Relaxed structures from a DFT study of Mn substituting for Si at the (110) twin boundary in MnP-type NiSi

They can include metastable forms and reference structures, such as a clean host or a free molecule. Learned potentials proposed many of the starting structures, and made any amorphous part.

A periodic cell (MnNi48Si47, net moment 4.7 μB), relaxed in r2SCAN:
96
Lattice="10.2221 0 0 0 10.034 0 0 0 11.1379" pbc="T T T"
Si 0.913 4.184 0.439
Si 0.914 7.522 0.44
Si 6.043 0.836 0.469
Si 6.021 4.178 0.451
Si 6.021 7.528 0.451
Mn 0.894 0.837 0.658
Ni 2.568 2.629 1.049
Ni 2.523 5.852 1.047
Ni 7.608 5.853 1.042
Ni 2.569 9.08 1.049
Ni 7.615 2.528 1.057
Ni 7.615 9.178 1.057
Ni 5.082 2.512 1.726
Ni 5.077 5.854 1.731
Ni 10.184 5.853 1.727
Ni 5.082 9.195 1.726
Ni 10.09 2.694 1.8
Ni 10.091 9.013 1.799
Si 3.417 0.838 2.222
Si 8.617 0.836 2.278
Si 3.492 4.211 2.348
Si 3.491 7.496 2.347
Si 8.528 4.235 2.36
Si 8.528 7.472 2.36
Si 1.623 2.53 3.201
Si 6.748 2.493 3.248
Si 1.623 9.177 3.201
Si 6.748 9.213 3.247
Si 1.651 5.853 3.255
Si 6.733 5.854 3.272
Ni 0.051 0.837 3.797
Ni 5.112 0.836 3.804
Ni 0.027 4.231 3.867
Ni 5.154 4.177 3.853
Ni 0.027 7.476 3.866
Ni 5.154 7.53 3.853
Ni 2.576 0.836 4.474
Ni 7.716 0.836 4.502
Ni 2.594 4.171 4.524
Ni 7.69 4.173 4.535
Ni 2.594 7.536 4.524
Ni 7.69 7.535 4.535
Si 4.184 2.494 5.098
Si 9.317 2.513 5.087
Si 4.191 5.853 5.112
Si 9.288 5.854 5.144
Si 4.184 9.213 5.098
Si 9.317 9.195 5.087
Si 0.913 0.837 6.013
Si 6.019 0.836 6.002
Si 0.912 4.188 6.04
Si 6.016 4.176 6.049
Si 0.911 7.519 6.039
Si 6.014 7.531 6.049
Ni 2.51 2.501 6.62
Ni 7.629 2.497 6.609
Ni 2.516 5.854 6.622
Ni 7.61 5.854 6.634
Ni 2.51 9.206 6.621
Ni 7.629 9.208 6.609
Ni 5.069 2.495 7.295
Ni 10.187 2.508 7.29
Ni 5.069 5.853 7.308
Ni 10.175 5.854 7.314
Ni 5.069 9.212 7.295
Ni 10.187 9.199 7.291
Si 3.468 0.837 7.893
Si 8.587 0.836 7.883
Si 3.466 4.173 7.883
Si 8.576 4.173 7.882
Si 3.466 7.535 7.883
Si 8.576 7.534 7.883
Si 1.624 2.489 8.844
Si 6.758 2.499 8.806
Si 1.645 5.853 8.809
Si 6.755 5.854 8.827
Si 1.624 9.218 8.846
Si 6.758 9.207 8.807
Ni 0.02 0.837 9.393
Ni 5.169 0.836 9.401
Ni 0.035 4.195 9.392
Ni 5.156 4.176 9.393
Ni 0.036 7.513 9.392
Ni 5.156 7.53 9.393
Ni 2.641 0.838 10.062
Ni 7.719 0.837 10.087
Ni 2.602 4.19 10.069
Ni 7.711 4.164 10.079
Ni 2.601 7.516 10.07
Ni 7.712 7.544 10.08
Si 4.207 2.508 10.664
Si 9.339 2.51 10.701
Si 4.211 5.854 10.664
Si 9.294 5.854 10.667
Si 4.206 9.199 10.663
Si 9.339 9.198 10.7

A periodic cell (MnNi72Si71, net moment 4.6 μB), relaxed in r2SCAN with the first 24 atoms held:
144
Lattice="5.5689 6.1081 0 -5.5689 6.1081 0 0 0 25.0817" pbc="T T T"
Ni -0.311 5.533 0.007
Ni -0.311 11.641 0.007
Si -0.963 3.313 0.412
Si -0.963 9.421 0.412
Si -1.763 7.01 0.972
Si 3.806 7.011 0.972
Ni 0.387 1.621 1.335
Ni -2.457 4.832 1.305
Ni 3.112 4.832 1.305
Ni 0.387 7.729 1.335
Si -4.619 5.471 1.932
Si 0.95 5.47 1.932
Si -1.834 2.417 23.15
Si -1.834 8.524 23.15
Ni -2.398 4.675 23.747
Ni 3.171 4.675 23.747
Ni 0.327 1.778 23.777
Ni 0.327 7.886 23.777
Si 1.022 3.957 24.109
Si 1.022 10.065 24.109
Si -3.747 6.367 24.67
Si 1.822 6.367 24.67
Ni -3.096 8.587 25.075
Ni 2.473 8.587 25.075
Si 1.889 3.083 2.239
Si 1.891 9.19 2.24
Ni -0.347 3.763 2.733
Ni -0.344 9.868 2.734
Ni -3.112 6.901 2.864
Ni 2.458 6.901 2.866
Si -0.903 1.536 3.276
Si -0.905 7.642 3.273
Si -1.854 5.167 3.639
Si 3.72 5.167 3.632
Ni -2.44 2.942 4.201
Ni -5.223 5.924 4.163
Ni 0.344 5.923 4.165
Ni -2.44 9.05 4.197
Si 0.941 3.662 4.651
Si 0.944 9.775 4.654
Si -3.713 7.343 5.093
Si 1.86 7.342 5.096
Ni -0.34 1.963 5.54
Ni -0.339 8.074 5.532
Ni -3.122 5.085 5.586
Ni 2.449 5.085 5.571
Si -0.927 5.806 6.078
Si 4.649 5.798 6.074
Si -1.86 3.364 6.469
Si -1.857 9.477 6.464
Ni 0.333 4.082 6.948
Ni -2.445 7.207 7.002
Ni 3.133 7.201 7.01
Ni 0.343 10.188 6.956
Si 0.933 7.938 7.449
Si 0.929 1.838 7.464
Si -3.731 5.507 7.884
Si 1.825 5.504 7.852
Ni -0.344 6.236 8.34
Ni 5.234 6.239 8.341
Ni 2.446 3.25 8.373
Ni 2.451 9.355 8.382
Si -0.913 4.015 8.917
Si -0.927 10.12 8.905
Si -1.881 7.644 9.259
Si 3.721 7.652 9.281
Ni 0.361 2.302 9.704
Ni 3.124 5.44 9.698
Ni 0.313 8.383 9.659
Ni -2.439 5.421 9.785
Si -4.718 6.086 10.33
Si 0.935 6.091 10.299
Si 1.932 3.741 10.643
Si 1.836 9.849 10.595
Ni 2.345 7.677 11.133
Ni -0.288 4.309 11.246
Ni -3.151 7.52 11.192
Ni -0.29 10.368 11.246
Si -1.033 2.118 11.59
Si -1.015 8.23 11.576
Si -1.808 5.825 12.108
Mn 3.664 5.883 12.189
Ni -2.465 3.635 12.537
Ni 0.338 6.66 12.529
Ni 0.392 0.61 12.558
Ni 3.083 3.505 12.603
Si 0.966 8.895 12.945
Si 0.956 2.777 12.962
Si -3.794 5.203 13.514
Si 1.726 5.153 13.502
Ni -0.401 4.468 13.882
Ni -3.075 7.369 13.868
Ni 2.422 7.415 13.909
Ni -0.358 10.565 13.874
Si 4.628 6.742 14.424
Si -0.913 6.728 14.469
Si -1.899 3.026 14.796
Si -1.859 9.113 14.805
Ni 0.334 2.333 15.285
Ni 3.117 5.301 15.342
Ni 0.354 8.447 15.298
Ni -2.442 5.321 15.408
Si 0.899 4.568 15.814
Si 0.912 10.682 15.812
Si -3.713 7.047 16.177
Si 1.866 7.029 16.191
Ni 2.439 3.166 16.738
Ni -0.337 6.294 16.717
Ni 5.222 6.293 16.685
Ni 2.438 9.274 16.751
Si -0.942 2.439 17.202
Si -0.942 8.549 17.207
Si -1.856 4.876 17.633
Si 3.707 4.884 17.606
Ni 0.341 4.143 18.079
Ni -2.45 7.13 18.131
Ni 3.125 7.134 18.139
Ni 0.339 10.253 18.075
Si -4.652 6.414 18.607
Si 0.93 6.416 18.619
Si 1.859 2.743 19.006
Si 1.857 8.854 19.012
Ni -0.337 2.027 19.503
Ni -3.128 5.015 19.545
Ni 2.447 5.012 19.54
Ni -0.337 8.133 19.501
Si -0.928 4.286 19.99
Si -0.927 10.393 19.985
Si -1.845 6.715 20.43
Si 3.726 6.714 20.432
Ni -2.441 2.867 20.918
Ni -5.226 5.995 20.88
Ni 0.344 5.994 20.883
Ni -2.439 8.974 20.914
Si 0.933 2.112 21.446
Si 0.931 8.221 21.447
Si -3.691 4.588 21.808
Si 1.882 4.587 21.806
Ni -0.328 3.845 22.217
Ni -0.329 9.954 22.217
Ni -3.131 6.815 22.348
Ni 2.438 6.815 22.349
Si -0.895 6.135 22.843
Si 4.675 6.136 22.842

A periodic cell (MnNi72Si71, net moment 4.4 μB), relaxed in r2SCAN with the first 24 atoms held:
144
Lattice="5.5689 6.1081 0 -5.5689 6.1081 0 0 0 25.0817" pbc="T T T"
Ni -0.311 5.533 0.007
Ni -0.311 11.641 0.007
Si -0.963 3.313 0.412
Si -0.963 9.421 0.412
Si -1.763 7.01 0.972
Si 3.806 7.011 0.972
Ni 0.387 1.621 1.335
Ni -2.457 4.832 1.305
Ni 3.112 4.832 1.305
Ni 0.387 7.729 1.335
Si -4.619 5.471 1.932
Si 0.95 5.47 1.932
Si -1.834 2.417 23.15
Si -1.834 8.524 23.15
Ni -2.398 4.675 23.747
Ni 3.171 4.675 23.747
Ni 0.327 1.778 23.777
Ni 0.327 7.886 23.777
Si 1.022 3.957 24.109
Si 1.022 10.065 24.109
Si -3.747 6.367 24.67
Si 1.822 6.367 24.67
Ni -3.096 8.587 25.075
Ni 2.473 8.587 25.075
Si 1.886 3.086 2.238
Si 1.886 9.194 2.239
Ni -0.35 3.766 2.733
Ni -0.35 9.874 2.735
Ni -3.115 6.904 2.864
Ni 2.454 6.905 2.861
Si -0.909 1.54 3.271
Si -0.908 7.647 3.271
Si -1.855 5.172 3.638
Si 3.714 5.173 3.638
Ni -2.445 2.949 4.196
Ni -5.227 5.932 4.163
Ni 0.339 5.928 4.166
Ni -2.444 9.057 4.194
Si 0.939 3.671 4.65
Si 0.937 9.785 4.654
Si 1.854 7.348 5.085
Si -3.714 7.352 5.094
Ni -0.346 1.971 5.529
Ni -0.347 8.085 5.526
Ni -3.129 5.095 5.58
Ni 2.444 5.09 5.583
Si -0.935 5.819 6.079
Si 4.642 5.805 6.072
Si -1.858 3.38 6.459
Si -1.862 9.483 6.462
Ni 0.33 4.1 6.944
Ni -2.452 7.218 7.014
Ni 3.124 7.21 6.994
Ni 0.328 10.196 6.966
Si 0.917 1.841 7.446
Si 0.937 7.945 7.424
Si -3.733 5.517 7.885
Si 1.824 5.525 7.885
Ni 2.418 3.281 8.348
Ni -0.355 6.25 8.342
Ni 5.206 6.24 8.332
Ni 2.448 9.381 8.361
Si -0.937 4.027 8.899
Si -0.957 10.118 8.926
Si -1.895 7.677 9.286
Si 3.672 7.659 9.26
Ni 0.357 8.398 9.584
Ni 0.317 2.294 9.661
Ni -2.447 5.424 9.809
Ni 3.098 5.438 9.802
Si -4.685 6.109 10.271
Si 0.858 6.106 10.318
Si 1.874 3.677 10.616
Si 1.789 9.82 10.601
Ni -0.312 4.316 11.24
Ni -3.237 7.533 11.19
Ni 2.372 7.559 11.211
Ni -0.365 10.552 11.175
Si -1.02 2.15 11.558
Mn -0.971 8.237 11.627
Si -1.799 5.861 12.13
Si 3.71 5.872 12.152
Ni 0.295 0.564 12.547
Ni -2.467 3.639 12.509
Ni 3.063 3.687 12.57
Ni 0.385 6.558 12.609
Si 0.98 2.773 12.941
Si 1.005 8.85 12.948
Si -3.812 5.185 13.484
Si 1.769 5.158 13.584
Ni -3.07 7.356 13.799
Ni -0.37 10.544 13.841
Ni -0.383 4.438 13.896
Ni 2.486 7.348 13.873
Si -0.923 6.724 14.456
Si 4.642 6.708 14.482
Si -1.888 3 14.778
Si -1.88 9.108 14.761
Ni 0.356 2.322 15.271
Ni 0.361 8.431 15.282
Ni -2.449 5.304 15.381
Ni 3.132 5.288 15.426
Si 0.9 4.543 15.842
Si 0.91 10.665 15.793
Si -3.698 7.033 16.159
Si 1.863 7.026 16.186
Ni 2.454 3.145 16.742
Ni -0.339 6.282 16.709
Ni 5.239 6.279 16.709
Ni 2.449 9.264 16.735
Si -0.932 2.428 17.195
Si -0.931 8.537 17.19
Si -1.854 4.862 17.623
Si 3.724 4.858 17.64
Ni 0.346 4.13 18.087
Ni -2.44 7.118 18.12
Ni 3.13 7.118 18.129
Ni 0.351 10.239 18.069
Si -4.637 6.406 18.614
Si 0.931 6.403 18.619
Si 1.87 2.732 19.007
Si 1.869 8.843 19.003
Ni -0.331 2.017 19.499
Ni -3.119 5.007 19.543
Ni -0.329 8.126 19.496
Ni 2.452 5.006 19.551
Si -0.923 4.279 19.991
Si -0.915 10.385 19.988
Si -1.841 6.711 20.425
Si 3.731 6.71 20.431
Ni -2.437 2.861 20.916
Ni -5.221 5.99 20.883
Ni 0.347 5.989 20.884
Ni -2.434 8.969 20.916
Si 0.936 2.108 21.445
Si 0.935 8.216 21.444
Si -3.685 4.583 21.806
Si 1.884 4.582 21.809
Ni -0.326 3.842 22.218
Ni -0.325 9.95 22.218
Ni -3.128 6.811 22.348
Ni 2.44 6.812 22.348
Si -0.893 6.134 22.842
Si 4.677 6.135 22.843

A periodic cell (MnNi72Si71, net moment 4.6 μB), relaxed in r2SCAN with the first 24 atoms held:
144
Lattice="5.5689 6.1081 0 -5.5689 6.1081 0 0 0 25.0817" pbc="T T T"
Ni -0.311 5.533 0.007
Ni -0.311 11.641 0.007
Si -0.963 3.313 0.412
Si -0.963 9.421 0.412
Si -1.763 7.01 0.972
Si 3.806 7.011 0.972
Ni 0.387 1.621 1.335
Ni -2.457 4.832 1.305
Ni 3.112 4.832 1.305
Ni 0.387 7.729 1.335
Si -4.619 5.471 1.932
Si 0.95 5.47 1.932
Si -1.834 2.417 23.15
Si -1.834 8.524 23.15
Ni -2.398 4.675 23.747
Ni 3.171 4.675 23.747
Ni 0.327 1.778 23.777
Ni 0.327 7.886 23.777
Si 1.022 3.957 24.109
Si 1.022 10.065 24.109
Si -3.747 6.367 24.67
Si 1.822 6.367 24.67
Ni -3.096 8.587 25.075
Ni 2.473 8.587 25.075
Si 1.885 3.087 2.234
Si 1.887 9.193 2.24
Ni -0.352 3.767 2.73
Ni -0.349 9.874 2.735
Ni -3.115 6.906 2.858
Ni 2.453 6.906 2.866
Si -0.912 1.543 3.272
Si -0.906 7.645 3.27
Si -1.854 5.175 3.635
Si 3.712 5.174 3.635
Ni -2.444 2.952 4.199
Ni -5.231 5.934 4.159
Ni 0.344 5.932 4.168
Ni -2.442 9.058 4.185
Si 0.939 3.671 4.643
Si 0.943 9.786 4.651
Si -3.722 7.356 5.082
Si 1.859 7.353 5.104
Ni -0.354 1.975 5.529
Ni -0.335 8.086 5.526
Ni -3.127 5.099 5.578
Ni 2.437 5.098 5.58
Si -0.938 5.825 6.071
Si 4.635 5.821 6.072
Si -1.838 9.495 6.428
Si -1.864 3.38 6.465
Ni 0.316 4.108 6.932
Ni -2.45 7.228 6.976
Ni 3.111 7.211 7.031
Ni 0.337 10.216 6.951
Si 0.925 1.86 7.439
Si 0.912 7.978 7.468
Si -3.725 5.538 7.87
Si 1.783 5.527 7.881
Ni 2.431 3.296 8.255
Ni -0.398 6.299 8.338
Ni 5.248 6.271 8.311
Ni 2.438 9.403 8.367
Si -0.864 4.057 8.948
Si -0.99 10.152 8.89
Si 3.74 7.76 9.245
Si -2 7.692 9.29
Ni 0.344 2.269 9.698
Ni 3.176 5.627 9.667
Ni 0.267 8.397 9.699
Ni -2.464 5.41 9.791
Si -4.711 6.074 10.288
Si 0.905 6.085 10.26
Si 1.808 9.815 10.607
Mn 2.099 3.748 10.656
Ni 2.389 7.581 11.189
Ni -0.393 10.428 11.221
Ni -0.295 4.337 11.261
Ni -3.198 7.447 11.28
Si -1.017 2.156 11.575
Si -1.087 8.259 11.608
Si -1.81 5.806 12.115
Si 3.695 5.835 12.079
Ni 0.281 0.54 12.547
Ni -2.485 3.613 12.537
Ni 0.308 6.679 12.516
Ni 3.184 3.633 12.781
Si 1.007 2.769 12.881
Si 0.955 8.885 12.95
Si -3.792 5.207 13.515
Si 1.722 5.186 13.478
Ni 2.449 7.361 13.835
Ni -0.399 4.46 13.867
Ni -3.085 7.374 13.87
Ni -0.325 10.57 13.926
Si -0.91 6.717 14.472
Si 4.614 6.724 14.455
Si -1.896 3 14.776
Si -1.833 9.083 14.871
Ni 0.344 2.323 15.252
Ni 3.113 5.264 15.347
Ni 0.376 8.43 15.303
Ni -2.434 5.306 15.405
Si 0.9 4.545 15.807
Si 0.941 10.668 15.835
Si -3.708 7.039 16.17
Si 1.881 7.007 16.174
Ni -0.328 6.274 16.714
Ni 5.231 6.274 16.692
Ni 2.459 9.252 16.747
Ni 2.441 3.152 16.763
Si -0.924 2.422 17.186
Si -0.927 8.529 17.219
Si -1.847 4.858 17.633
Si 3.715 4.869 17.613
Ni 0.347 4.128 18.08
Ni -2.445 7.113 18.128
Ni 3.134 7.119 18.129
Ni 0.35 10.238 18.084
Si -4.644 6.401 18.61
Si 0.938 6.403 18.615
Si 1.864 2.727 19.015
Si 1.871 8.84 19.01
Ni -0.332 2.016 19.498
Ni -3.12 5.005 19.547
Ni 2.453 5.001 19.54
Ni -0.329 8.122 19.503
Si -0.92 4.277 19.991
Si -0.921 10.383 19.991
Si -1.841 6.708 20.43
Si 3.728 6.707 20.429
Ni -2.435 2.861 20.918
Ni -5.223 5.988 20.881
Ni 0.349 5.988 20.881
Ni -2.436 8.968 20.919
Si 0.933 2.107 21.446
Si 0.935 8.216 21.448
Si -3.686 4.583 21.808
Si 1.885 4.583 21.806
Ni -0.325 3.843 22.218
Ni -0.326 9.95 22.22
Ni -3.129 6.811 22.349
Ni 2.441 6.811 22.349
Si -0.892 6.134 22.842
Si 4.676 6.134 22.841

A periodic cell (MnNi72Si71, net moment 4.6 μB), relaxed in r2SCAN with the first 24 atoms held:
144
Lattice="5.5689 6.1081 0 -5.5689 6.1081 0 0 0 25.0817" pbc="T T T"
Ni -0.311 5.533 0.007
Ni -0.311 11.641 0.007
Si -0.963 3.313 0.412
Si -0.963 9.421 0.412
Si -1.763 7.01 0.972
Si 3.806 7.011 0.972
Ni 0.387 1.621 1.335
Ni -2.457 4.832 1.305
Ni 3.112 4.832 1.305
Ni 0.387 7.729 1.335
Si -4.619 5.471 1.932
Si 0.95 5.47 1.932
Si -1.834 2.417 23.15
Si -1.834 8.524 23.15
Ni -2.398 4.675 23.747
Ni 3.171 4.675 23.747
Ni 0.327 1.778 23.777
Ni 0.327 7.886 23.777
Si 1.022 3.957 24.109
Si 1.022 10.065 24.109
Si -3.747 6.367 24.67
Si 1.822 6.367 24.67
Ni -3.096 8.587 25.075
Ni 2.473 8.587 25.075
Si 1.892 3.085 2.241
Si 1.886 9.194 2.239
Ni -0.344 3.765 2.728
Ni -0.349 9.873 2.739
Ni -3.114 6.907 2.848
Ni 2.456 6.905 2.861
Si -0.91 1.542 3.274
Si -0.904 7.642 3.268
Si -1.847 5.176 3.627
Si 3.712 5.174 3.647
Ni -2.439 2.952 4.194
Ni -5.233 5.93 4.155
Ni 0.356 5.927 4.16
Ni -2.434 9.056 4.202
Si 0.949 3.678 4.648
Si 0.952 9.792 4.649
Si 1.862 7.35 5.09
Si -3.744 7.357 5.051
Ni -0.344 1.983 5.534
Ni -0.321 8.098 5.512
Ni -3.119 5.1 5.555
Ni 2.461 5.089 5.607
Si -0.93 5.826 6.054
Si 4.663 5.832 6.091
Si -1.862 3.394 6.456
Si -1.806 9.498 6.476
Ni 0.315 4.12 6.909
Ni -2.434 7.257 6.863
Ni 3.133 7.238 6.992
Ni 0.388 10.25 6.962
Si 0.98 1.863 7.445
Si 0.893 7.974 7.463
Si -3.603 5.558 7.913
Si 1.804 5.599 7.87
Ni 2.38 3.451 8.267
Ni -0.346 6.222 8.32
Ni 5.279 6.235 8.356
Ni 2.464 9.348 8.368
Si -0.886 3.99 8.894
Si -0.952 10.102 8.878
Mn -2.148 7.648 9.277
Si 3.718 7.633 9.26
Ni 0.386 2.249 9.681
Ni 0.309 8.379 9.677
Ni 3.123 5.43 9.798
Ni -2.412 5.282 9.886
Si -4.612 6.082 10.329
Si 0.853 6.093 10.297
Si 1.886 3.669 10.598
Si 1.81 9.759 10.602
Ni -0.29 4.298 11.243
Ni 2.398 7.527 11.21
Ni -0.338 10.421 11.219
Ni -3.251 7.546 11.452
Si -1.057 8.229 11.536
Si -1.015 2.133 11.572
Si -1.79 5.839 12.108
Si 3.738 5.834 12.11
Ni -2.467 3.635 12.521
Ni 0.271 0.548 12.589
Ni 3.106 3.64 12.565
Ni 0.311 6.691 12.573
Si 0.946 8.913 12.925
Si 0.958 2.794 12.977
Si -3.792 5.221 13.507
Si 1.766 5.216 13.522
Ni -0.389 4.499 13.88
Ni 2.438 7.402 13.866
Ni -0.379 10.602 13.883
Ni -3.143 7.404 13.956
Si -0.965 6.753 14.486
Si 4.598 6.762 14.49
Si -1.9 3.041 14.78
Si -1.882 9.153 14.802
Ni 0.329 2.364 15.297
Ni 0.34 8.467 15.268
Ni -2.467 5.324 15.42
Ni 3.104 5.329 15.421
Si 0.896 4.588 15.823
Si 0.893 10.692 15.821
Si -3.74 7.055 16.212
Si 1.838 7.063 16.186
Ni -0.354 6.304 16.719
Ni 5.213 6.303 16.721
Ni 2.431 9.29 16.743
Ni 2.434 3.179 16.752
Si -0.954 2.453 17.206
Si -0.943 8.56 17.199
Si -1.864 4.883 17.642
Si 3.706 4.881 17.643
Ni 0.334 4.149 18.084
Ni -2.452 7.142 18.135
Ni 3.112 7.141 18.131
Ni 0.335 10.26 18.087
Si -4.652 6.422 18.627
Si 0.919 6.421 18.622
Si 1.854 2.752 19.015
Si 1.855 8.861 19.01
Ni -0.343 2.034 19.506
Ni -0.342 8.141 19.503
Ni -3.131 5.022 19.555
Ni 2.437 5.021 19.553
Si -0.933 4.292 19.995
Si -0.932 10.399 19.998
Si -1.846 6.722 20.434
Si 3.721 6.721 20.433
Ni -2.444 2.87 20.919
Ni -5.23 5.999 20.889
Ni 0.34 5.999 20.886
Ni -2.443 8.979 20.921
Si 0.929 8.224 21.447
Si 0.931 2.116 21.45
Si -3.693 4.59 21.811
Si 1.876 4.591 21.811
Ni -0.331 3.848 22.22
Ni -0.331 9.956 22.222
Ni -3.134 6.817 22.351
Ni 2.434 6.818 22.35
Si -0.897 6.138 22.845
Si 4.67 6.139 22.846

A periodic cell (MnNi72Si71, net moment 4.7 μB), relaxed in r2SCAN with the first 24 atoms held:
144
Lattice="5.5689 6.1081 0 -5.5689 6.1081 0 0 0 25.0817" pbc="T T T"
Ni -0.311 5.533 0.007
Ni -0.311 11.641 0.007
Si -0.963 3.313 0.412
Si -0.963 9.421 0.412
Si -1.763 7.01 0.972
Si 3.806 7.011 0.972
Ni 0.387 1.621 1.335
Ni -2.457 4.832 1.305
Ni 3.112 4.832 1.305
Ni 0.387 7.729 1.335
Si -4.619 5.471 1.932
Si 0.95 5.47 1.932
Si -1.834 2.417 23.15
Si -1.834 8.524 23.15
Ni -2.398 4.675 23.747
Ni 3.171 4.675 23.747
Ni 0.327 1.778 23.777
Ni 0.327 7.886 23.777
Si 1.022 3.957 24.109
Si 1.022 10.065 24.109
Si -3.747 6.367 24.67
Si 1.822 6.367 24.67
Ni -3.096 8.587 25.075
Ni 2.473 8.587 25.075
Si 1.888 3.086 2.243
Si 1.883 9.194 2.24
Ni -0.348 3.764 2.73
Ni -0.349 9.875 2.737
Ni -3.117 6.91 2.855
Ni 2.455 6.906 2.858
Si -0.91 1.541 3.271
Si -0.909 7.657 3.275
Si -1.859 5.173 3.62
Si 3.715 5.175 3.638
Ni 0.349 5.941 4.141
Ni -2.446 2.952 4.194
Ni -5.232 5.928 4.16
Ni -2.441 9.059 4.206
Si 0.945 3.685 4.647
Si 0.932 9.777 4.66
Si -3.737 7.359 5.074
Si 1.859 7.355 5.086
Ni -0.348 1.985 5.524
Ni -3.137 5.095 5.57
Ni 2.451 5.105 5.584
Ni -0.338 8.08 5.556
Si -0.964 5.805 5.993
Si 4.656 5.82 6.084
Si -1.852 3.392 6.463
Si -1.858 9.503 6.475
Ni 0.339 4.109 6.924
Ni -2.471 7.245 6.955
Ni 3.147 7.236 6.987
Ni 0.349 10.212 6.978
Si 0.924 1.867 7.448
Si 0.974 7.963 7.452
Si -3.703 5.544 7.886
Si 1.82 5.551 7.891
Ni -0.402 6.286 8.133
Ni 5.237 6.267 8.348
Ni 2.436 3.28 8.387
Ni 2.479 9.402 8.378
Si -0.876 4.035 8.906
Si -0.959 10.184 8.899
Si -1.832 7.666 9.23
Si 3.656 7.642 9.281
Ni 0.35 8.518 9.602
Ni 0.328 2.263 9.694
Ni -2.362 5.446 9.805
Ni 3.105 5.428 9.806
Si -4.63 6.102 10.301
Mn 0.634 6.107 10.293
Si 1.828 3.727 10.625
Si 1.891 9.833 10.622
Ni -3.109 7.552 11.204
Ni -0.289 10.463 11.241
Ni -0.328 4.152 11.344
Ni 2.395 7.569 11.251
Si -0.926 8.251 11.521
Si -1.045 2.069 11.599
Si -1.74 5.826 12.12
Si 3.73 5.822 12.101
Ni 0.323 0.542 12.548
Ni 3.13 3.601 12.532
Ni -2.465 3.612 12.579
Ni 0.327 6.737 12.697
Si 0.974 2.78 12.936
Si 0.992 8.922 12.964
Si -3.785 5.202 13.513
Si 1.786 5.194 13.505
Ni -0.37 4.492 13.889
Ni -3.125 7.382 13.865
Ni 2.489 7.38 13.88
Ni -0.376 10.594 13.888
Si -0.993 6.741 14.518
Si 4.64 6.743 14.473
Si -1.868 3.024 14.802
Si -1.896 9.14 14.786
Ni 0.357 2.35 15.287
Ni 0.344 8.432 15.255
Ni -2.464 5.306 15.428
Ni 3.125 5.318 15.414
Si 0.918 4.578 15.822
Si 0.9 10.664 15.821
Si -3.717 7.047 16.193
Si 1.853 7.043 16.185
Ni -0.344 6.29 16.727
Ni 5.231 6.29 16.712
Ni 2.443 9.268 16.747
Ni 2.445 3.168 16.751
Si -0.935 2.436 17.202
Si -0.933 8.547 17.19
Si -1.856 4.867 17.646
Si 3.72 4.872 17.637
Ni 0.344 4.139 18.082
Ni -2.444 7.131 18.134
Ni 3.126 7.128 18.13
Ni 0.345 10.249 18.084
Si -4.642 6.412 18.622
Si 0.931 6.411 18.624
Si 1.862 2.741 19.012
Si 1.864 8.85 19.011
Ni -0.335 2.024 19.504
Ni 2.448 5.012 19.549
Ni -0.333 8.131 19.497
Ni -3.123 5.014 19.555
Si -0.922 4.283 19.996
Si -0.922 10.391 19.994
Si -1.839 6.715 20.433
Si 3.727 6.715 20.432
Ni -2.439 2.865 20.92
Ni -5.224 5.994 20.887
Ni 0.347 5.995 20.888
Ni -2.437 8.972 20.917
Si 0.934 2.111 21.448
Si 0.933 8.22 21.446
Si -3.689 4.585 21.811
Si 1.883 4.586 21.808
Ni -0.327 3.844 22.221
Ni -0.328 9.953 22.221
Ni -3.13 6.814 22.349
Ni 2.439 6.814 22.35
Si -0.895 6.137 22.845
Si 4.675 6.136 22.845
